Relaxed structures: Cmcm Nb2B3(010) on P21/c La2SiO5(010)

6 cells of Nb2B3(010) on 1 of La2SiO5(010), with [10-2] along [001]; the film is strained by +3.0% and −3.3% in the plane and +0.3% along its normal. The learned potential PET-MAD placed the film on the substrate, for up to three pairs of terminations. DFT then relaxed up to 6 Å on each side of the interface, with the rest of the substrate held and the rest of the film rigid, and the same atoms of each slab alone.

The interface (72 B, 20 La, 48 Nb, 50 O and 10 Si atoms), relaxed in r2SCAN+rVV10:
200
Lattice="7.0117 0 0 -2.962 8.7938 0 0 0 51.2" pbc="T T F"
O -0.28 3.738 6.899
O -0.182 1.078 7.686
O 1.026 7.808 7.696
La -1.102 8.633 7.743
La 0.918 5.48 7.946
Si -0.38 2.646 8.053
O -1.247 6.298 8.131
O 3.266 5.423 8.483
O 5.292 2.623 9.052
O 0.806 3.132 9.111
Si 4.555 6.111 9.201
La 5.159 0.142 9.378
O 2.796 0.94 9.5
O 4.349 7.703 9.613
La 3.096 3.392 9.892
O 4.907 5.214 10.501
O 1.329 5.254 10.537
La -0.475 3.397 11.259
La 1.575 0.075 11.443
O 6.346 0.999 11.42
O 0.948 7.767 11.396
Si 1.122 6.204 11.817
O 1.717 2.571 11.871
O 4.192 3.191 12.135
O -0.131 5.59 12.675
O 2.348 6.218 12.925
Si 2.915 2.626 12.979
O -2.303 7.8 13.343
La 2.444 8.693 13.329
O 3.111 1.05 13.388
La 4.545 5.372 13.549
O -0.83 3.582 14.289
O 2.676 3.582 14.25
La 1.04 5.372 14.991
O 6.617 1.05 15.152
O 1.203 7.8 15.197
La -1.062 8.693 15.21
Si -0.591 2.626 15.561
O -1.158 6.218 15.615
O 3.375 5.59 15.864
O 0.674 3.204 16.426
O 5.208 2.575 16.676
Si 4.641 6.167 16.73
La 5.111 0.101 17.08
O 2.846 0.994 17.094
O -2.568 7.744 17.139
La 3.01 3.422 17.3
O 1.373 5.212 18.04
O 4.879 5.212 18.001
La -0.496 3.422 18.741
O 6.352 0.994 18.948
O 0.938 7.744 18.902
La 1.605 0.101 18.961
Si 1.135 6.167 19.311
O 1.702 2.575 19.365
O 4.18 3.204 19.615
O -0.144 5.567 20.14
O 2.321 6.215 20.431
Si 2.904 2.635 20.499
O -2.336 7.763 20.707
La 4.512 5.443 20.762
La 2.434 8.741 20.828
O 3.076 1.085 20.968
O 2.702 3.668 21.741
O -0.602 3.45 21.796
O -0.12 0.877 22.526
La 0.856 5.246 22.515
O 1.083 7.62 22.538
O -1.601 6.143 22.85
La -1.059 8.546 22.861
Si -0.549 2.393 23.042
O 4.994 2.009 23.578
O 2.916 5.783 24.037
O 0.594 2.922 24.113
Si 4.544 5.962 24.241
La 3.066 3.075 24.305
La 2.211 8.395 24.411
O 3.098 0.621 24.78
O 5.063 4.536 24.779
O -2.188 7.431 24.945
Nb 0.702 2.623 26.692
Nb 2.103 5.607 26.706
Nb -0.743 7.075 26.712
Nb 3.554 1.15 26.785
Nb 4.986 4.099 26.791
Nb 3.548 8.433 26.81
B 2.849 3.355 27.372
B 1.504 0.483 27.537
B 5.657 1.888 27.516
B 0.038 4.85 27.503
B 4.217 6.245 27.538
B 1.375 7.76 27.474
B 1.445 4.083 28.345
B 0.076 1.191 28.413
B 4.261 2.635 28.429
B -1.374 5.558 28.417
B 2.78 7.01 28.411
B -0.041 8.491 28.417
Nb 2.176 1.916 29.342
Nb 3.522 4.815 29.337
Nb 0.7 6.297 29.35
Nb -2.131 7.76 29.347
Nb 5.007 0.437 29.362
Nb -0.641 3.357 29.356
B 0.087 1.164 30.25
B 1.445 4.095 30.233
B -1.389 5.565 30.247
B 2.787 7.025 30.242
B -0.044 8.491 30.248
B 4.265 2.636 30.25
B 1.503 0.435 31.137
B 5.684 1.899 31.145
B 2.852 3.366 31.143
B 0.027 4.829 31.138
B 4.202 6.291 31.135
B 1.372 7.758 31.14
Nb 3.595 1.164 32.044
Nb 0.764 2.63 32.044
Nb 4.945 4.096 32.044
Nb 2.114 5.561 32.044
Nb -0.717 7.027 32.044
Nb 3.464 8.492 32.044
B 1.503 0.431 32.95
B 5.684 1.896 32.95
B 2.853 3.362 32.95
B 0.022 4.828 32.95
B 4.203 6.293 32.95
B 1.372 7.759 32.95
B 0.087 1.163 33.921
B 4.268 2.629 33.921
B 1.437 4.094 33.921
B -1.393 5.56 33.921
B 2.787 7.026 33.921
B -0.044 8.491 33.921
Nb 5.009 0.43 34.652
Nb 2.178 1.896 34.652
Nb -0.653 3.361 34.652
Nb 3.528 4.827 34.652
Nb 0.697 6.293 34.652
Nb -2.134 7.758 34.652
Nb 0.087 1.163 36.504
Nb 4.268 2.628 36.504
Nb 1.437 4.094 36.504
Nb -1.393 5.56 36.504
Nb 2.787 7.025 36.504
Nb -0.044 8.491 36.504
B 5.01 0.429 37.236
B 2.179 1.895 37.236
B -0.652 3.36 37.236
B 3.529 4.826 37.236
B 0.698 6.292 37.236
B -2.133 7.757 37.236
B 3.595 1.164 38.207
B 0.764 2.629 38.207
B 4.945 4.095 38.207
B 2.114 5.561 38.207
B -0.717 7.026 38.207
B 3.464 8.492 38.207
Nb 1.505 0.431 39.112
Nb 5.685 1.897 39.112
Nb 2.854 3.363 39.112
Nb 0.024 4.828 39.112
Nb 4.204 6.294 39.112
Nb 1.374 7.76 39.112
B 3.594 1.163 39.994
B 0.763 2.628 39.994
B 4.944 4.094 39.994
B 2.113 5.56 39.994
B -0.718 7.025 39.994
B 3.463 8.491 39.994
B 5.009 0.43 40.89
B 2.178 1.896 40.89
B -0.653 3.361 40.89
B 3.528 4.827 40.89
B 0.697 6.293 40.89
B -2.134 7.758 40.89
Nb 0.089 1.163 41.775
Nb 4.269 2.629 41.775
Nb 1.438 4.095 41.775
Nb -1.392 5.56 41.775
Nb 2.788 7.026 41.775
Nb -0.043 8.492 41.775
B 5.009 0.428 42.687
B 2.178 1.894 42.687
B -0.653 3.36 42.687
B 3.528 4.825 42.687
B 0.697 6.291 42.687
B -2.134 7.757 42.687
B 3.594 1.158 43.637
B 0.763 2.624 43.637
B 4.944 4.09 43.637
B 2.113 5.555 43.637
B -0.718 7.021 43.637
B 3.463 8.487 43.637
Nb 1.504 0.427 44.34
Nb 5.685 1.893 44.34
Nb 2.854 3.358 44.34
Nb 0.023 4.824 44.34
Nb 4.204 6.29 44.34
Nb 1.373 7.755 44.34

The strained slab of Cmcm Nb2B3(010) alone (72 B and 48 Nb atoms), relaxed in r2SCAN+rVV10:
120
Lattice="7.0117 0 0 -2.962 8.7938 0 0 0 30.72" pbc="T T F"
Nb 3.598 1.153 6.556
Nb 0.767 2.618 6.556
Nb 4.948 4.084 6.556
Nb 2.117 5.549 6.556
Nb -0.714 7.015 6.556
Nb 3.467 8.481 6.556
B 1.507 0.42 7.267
B 5.688 1.885 7.268
B 2.857 3.351 7.268
B 0.026 4.816 7.267
B 4.207 6.282 7.267
B 1.376 7.748 7.268
B 0.092 1.152 8.18
B 4.273 2.618 8.18
B 1.442 4.084 8.18
B -1.389 5.549 8.179
B 2.792 7.015 8.18
B -0.039 8.481 8.179
Nb 5.013 0.42 9.132
Nb 2.182 1.885 9.132
Nb -0.649 3.351 9.132
Nb 3.532 4.817 9.132
Nb 0.701 6.282 9.132
Nb -2.13 7.748 9.132
B 0.092 1.153 10.026
B 4.273 2.618 10.026
B 1.442 4.084 10.026
B -1.389 5.55 10.026
B 2.792 7.015 10.026
B -0.039 8.481 10.026
B 1.507 0.42 10.921
B 5.688 1.885 10.921
B 2.857 3.351 10.921
B 0.026 4.817 10.921
B 4.207 6.282 10.921
B 1.376 7.748 10.921
Nb 3.598 1.153 11.826
Nb 0.767 2.618 11.826
Nb 4.948 4.084 11.826
Nb 2.117 5.55 11.826
Nb -0.714 7.015 11.826
Nb 3.467 8.481 11.826
B 1.507 0.419 12.732
B 5.687 1.885 12.732
B 2.856 3.35 12.732
B 0.026 4.816 12.732
B 4.206 6.282 12.732
B 1.375 7.747 12.732
B 0.091 1.151 13.703
B 4.272 2.617 13.703
B 1.441 4.083 13.703
B -1.39 5.548 13.703
B 2.791 7.014 13.703
B -0.04 8.48 13.703
Nb 5.012 0.419 14.434
Nb 2.181 1.884 14.434
Nb -0.649 3.35 14.434
Nb 3.531 4.815 14.434
Nb 0.7 6.281 14.434
Nb -2.13 7.747 14.434
Nb 0.091 1.151 16.286
Nb 4.272 2.617 16.286
Nb 1.441 4.082 16.286
Nb -1.39 5.548 16.286
Nb 2.791 7.014 16.286
Nb -0.04 8.479 16.286
B 5.013 0.417 17.018
B 2.182 1.883 17.018
B -0.649 3.349 17.018
B 3.532 4.814 17.018
B 0.701 6.28 17.018
B -2.13 7.746 17.018
B 3.598 1.152 17.989
B 0.767 2.618 17.989
B 4.948 4.083 17.989
B 2.117 5.549 17.989
B -0.714 7.015 17.989
B 3.467 8.48 17.989
Nb 1.508 0.42 18.894
Nb 5.689 1.885 18.894
Nb 2.858 3.351 18.894
Nb 0.027 4.817 18.894
Nb 4.208 6.282 18.894
Nb 1.377 7.748 18.894
B 3.597 1.151 19.776
B 0.766 2.617 19.776
B 4.947 4.082 19.776
B 2.116 5.548 19.776
B -0.715 7.014 19.776
B 3.466 8.479 19.776
B 5.012 0.418 20.672
B 2.181 1.884 20.672
B -0.65 3.35 20.672
B 3.531 4.815 20.672
B 0.7 6.281 20.672
B -2.131 7.747 20.672
Nb 0.092 1.152 21.557
Nb 4.272 2.618 21.557
Nb 1.442 4.083 21.557
Nb -1.389 5.549 21.557
Nb 2.791 7.014 21.557
Nb -0.039 8.48 21.557
B 5.012 0.417 22.469
B 2.181 1.883 22.469
B -0.649 3.348 22.469
B 3.531 4.814 22.469
B 0.7 6.279 22.469
B -2.13 7.745 22.469
B 3.598 1.147 23.419
B 0.767 2.612 23.419
B 4.947 4.078 23.419
B 2.117 5.544 23.419
B -0.714 7.009 23.419
B 3.467 8.475 23.419
Nb 1.508 0.415 24.122
Nb 5.688 1.881 24.122
Nb 2.858 3.347 24.122
Nb 0.027 4.812 24.122
Nb 4.207 6.278 24.122
Nb 1.377 7.744 24.122
